Relaxed structures from a DFT study of interstitial H in amorphous InGaZnO4 (cooled at 270 K/ps)

They can include metastable forms and reference structures, such as a clean host or a free molecule. Learned potentials proposed many of the starting structures, and made any amorphous part.

A periodic cell (Ga24HIn24O96Zn24, charge -1), relaxed in HSE06:
169
Lattice="12.8664 0 0 0 12.8664 0 0 0 12.8664" pbc="T T T"
O 0.652 6.367 0.002
Zn 2.418 5.609 0.074
O 4.05 6.586 0.08
In 7.262 0.156 0.152
H 10.314 2.114 0.36
O 6.774 6.859 0.409
O 9.77 6.652 0.651
Zn 9.668 10.752 0.683
O 5.173 1.139 1.037
O 11.778 4.418 0.955
Ga 3.252 9.12 0.956
Zn 3.809 12.611 0.986
Zn 9.041 2.982 1.052
Zn 8.174 8.047 1.133
Zn 10.762 0.74 1.236
O 3.985 10.787 1.278
O 8.057 11.552 1.342
In 3.578 2.67 1.45
O 5.264 3.966 1.401
O 2.046 4.177 1.448
Ga 0.292 3.302 1.469
In 0.19 10.079 1.509
O 7.901 1.501 1.63
O 12.608 1.463 1.583
O 2.368 0.971 1.707
Zn 5.147 6.44 1.832
Ga 10.65 5.588 1.866
O 1.714 8.751 1.951
O 11.02 9.955 2.101
Zn 6.285 2.349 2.158
O 4.398 8.344 2.204
O 9.236 4.457 2.363
Zn 7.982 12.625 2.925
O 10.224 0.133 2.97
O 8.319 8.452 3.021
In 4.91 10.285 3.103
O 0.459 11.594 3.072
O 3.748 5.822 3.179
O 11.189 6.745 3.2
In 0.92 0.866 3.258
Ga 2.216 4.639 3.295
O 6.612 6.245 3.331
O 0.6 3.379 3.421
Zn 11.392 11.544 3.367
Ga 7.845 4.847 3.48
O 6.012 11.949 3.512
In 2.75 7.748 3.646
In 10.276 8.663 3.644
O 3.489 3.191 3.716
O 6.644 3.409 3.715
O 1.265 6.18 3.673
Zn 5.009 4.608 4.037
Ga 7.018 7.876 4.227
O 3.179 10.072 4.347
Ga 12.555 6.638 4.474
O 8.09 0.629 4.649
O 5.724 9.087 4.621
Zn 1.673 11.158 4.629
O 2.236 0.387 4.845
In 10.153 1.208 4.761
O 12.324 1.185 4.78
O 10.697 10.482 4.782
O 0.09 8.367 5.039
O 10.619 3.188 5.134
Ga 12.517 3.278 5.073
Zn 3.565 1.821 5.17
Zn 7.149 2.275 5.192
O 8.34 4.971 5.205
In 6.232 12.188 5.517
O 12.356 5.17 5.628
O 3.062 7.653 5.689
O 10.45 8.086 5.681
O 5.541 1.274 5.801
O 5.487 4.976 5.908
O 7.59 7.497 5.941
Ga 11.712 9.551 6.148
Zn 9.469 11.328 6.083
In 4.174 9.356 6.172
O 0.426 11.314 6.189
O 0.994 2.731 6.292
O 7.65 10.932 6.264
In 0.761 0.587 6.407
Ga 9.487 4.084 6.41
Ga 7.067 5.802 6.503
Zn 1.402 7.98 6.588
O 9.952 0.311 6.667
O 8.264 2.711 6.749
Ga 9.354 7.392 6.946
O 4.74 11.368 6.871
O 3.598 2.583 6.97
Ga 4.47 4.257 7.224
O 10.707 10.655 7.435
Ga 12.257 5.316 7.482
O 8.723 5.649 7.473
O 12.842 9.159 7.607
O 2.585 9.629 7.702
Ga 8.823 1.315 7.795
O 10.764 4.056 7.817
O 5.442 8.824 7.807
In 7.237 9.74 7.827
In 5.512 1.543 7.887
Ga 1.897 3.216 7.868
O 0.725 6.619 7.869
Ga 1.049 10.698 7.916
O 2.919 4.801 7.957
O 10.96 6.683 8.028
O 1.978 12.41 8.069
O 12.504 1.106 8.177
Zn 11.151 12.507 8.153
O 6.223 6.065 8.279
O 8.821 8.518 8.274
O 7.305 0.509 8.401
O 5.675 3.506 8.396
Ga 3.757 11.739 8.422
O 0.288 4.047 8.595
Ga 11.643 2.762 8.894
Ga 5.388 7.499 9.028
O 4.457 0.416 9.148
O 10.059 1.616 9.101
In 12.229 7.895 9.139
Zn 9.85 10.133 9.146
Ga 6.609 4.659 9.445
In 9.713 5.629 9.445
In 2.029 5.974 9.353
Zn 1.08 0.591 9.512
O 2.123 2.257 9.53
O 3.676 7.228 9.572
O 7.899 10.499 9.704
O 8.308 4.136 9.78
In 2.724 9.046 9.77
O 0.939 10.591 9.882
O 10.739 11.825 9.934
O 3.742 10.787 10.012
Zn 7.419 12.362 10.109
O 1.103 7.729 10.301
O 11.065 9.132 10.321
O 11.438 3.072 10.73
O 11.426 6.182 10.719
O 6.036 8.135 10.659
O 6.198 2.322 10.907
Zn 8.174 2.595 10.919
O 8.777 6.926 10.872
Zn 7.869 8.837 10.875
O 12.806 0.335 11.041
In 10.681 0.786 11.038
O 5.753 5.288 10.97
In 4.655 0.916 11.15
O 1.8 4.857 11.061
Ga 2.178 3.069 11.16
In 12.17 10.937 11.244
O 8.607 0.775 11.402
Zn 2.395 11.165 11.455
O 6.087 12.326 11.537
In 12.463 4.663 11.725
Ga 5.507 6.898 11.896
In 10.536 7.831 11.918
O 2.92 0.093 11.996
O 3.735 2.798 12.086
O 2.521 9.064 12.123
Ga 0.94 7.986 12.151
In 5.762 3.721 12.316
O 0.843 2.775 12.446
Zn 8.274 5.757 12.383
O 7.953 3.876 12.572
O 12.328 9.007 12.59
O 8.945 9.172 12.567
O 0.848 11.347 12.835
O 10.878 12.129 12.771
In 0.963 0.617 12.851
